Relaxed surfaces of SnSe2O8 (P-3)

Miller indices refer to the conventional cell with roughly a = 5.0 Å, c = 7.0 Å. A slab's termination, or an adsorbate's site, needn't be the most stable one. Unless it was free, the lattice is the bulk crystal's, which may come from another functional.

A (0001) slab (16 O, 4 Se and 2 Sn atoms), relaxed in r2SCAN+rVV10:
22
Lattice="4.9976 0 0 -2.4988 4.328 0 0 0 28.1394" pbc="T T F"
O 2.499 1.443 7.138
Se 2.499 1.443 8.715
O 1.658 0.146 9.371
O 4.042 1.363 9.371
O 1.796 2.819 9.371
Sn 0 0 10.567
O 0.693 1.506 11.767
O -1.541 2.975 11.767
O 0.848 4.175 11.767
Se 0 2.885 12.418
O 0 2.885 13.998
O 2.499 1.443 14.142
Se 2.499 1.443 15.722
O 1.651 0.153 16.373
O 4.04 1.353 16.373
O 1.805 2.822 16.373
Sn 0 0 17.573
O 0.702 1.509 18.769
O -1.544 2.965 18.769
O 0.841 4.182 18.769
Se 0 2.885 19.424
O 0 2.885 21.001

A (0001) slab (24 O, 6 Se and 3 Sn atoms), relaxed in r2SCAN+rVV10 with the first 13 atoms held:
33
Lattice="4.9976 0 0 -2.4988 4.328 0 0 0 35.1392" pbc="T T F"
O 0 2.885 14
O 2.499 1.443 14.14
Se 2.499 1.443 15.72
O 1.652 0.153 16.372
O 4.039 1.354 16.372
O 1.805 2.821 16.372
Sn 0 0 17.57
O 0.694 1.507 18.767
O -1.541 2.974 18.767
O 0.847 4.175 18.767
Se 0 2.885 19.419
O 0 2.885 20.999
O 2.499 1.443 21.14
O 2.499 1.443 7.14
Se 2.499 1.443 8.717
O 1.658 0.146 9.372
O 4.043 1.363 9.372
O 1.796 2.82 9.372
Sn 0 0 10.568
O 0.693 1.506 11.768
O -1.541 2.975 11.768
O 0.848 4.175 11.768
Se 0 2.885 12.419
Se 2.499 1.443 22.72
O 1.651 0.153 23.372
O 4.04 1.353 23.372
O 1.806 2.822 23.372
Sn 0 0 24.571
O 0.703 1.508 25.767
O -1.544 2.965 25.767
O 0.841 4.182 25.767
Se 0 2.885 26.422
O 0 2.885 27.999
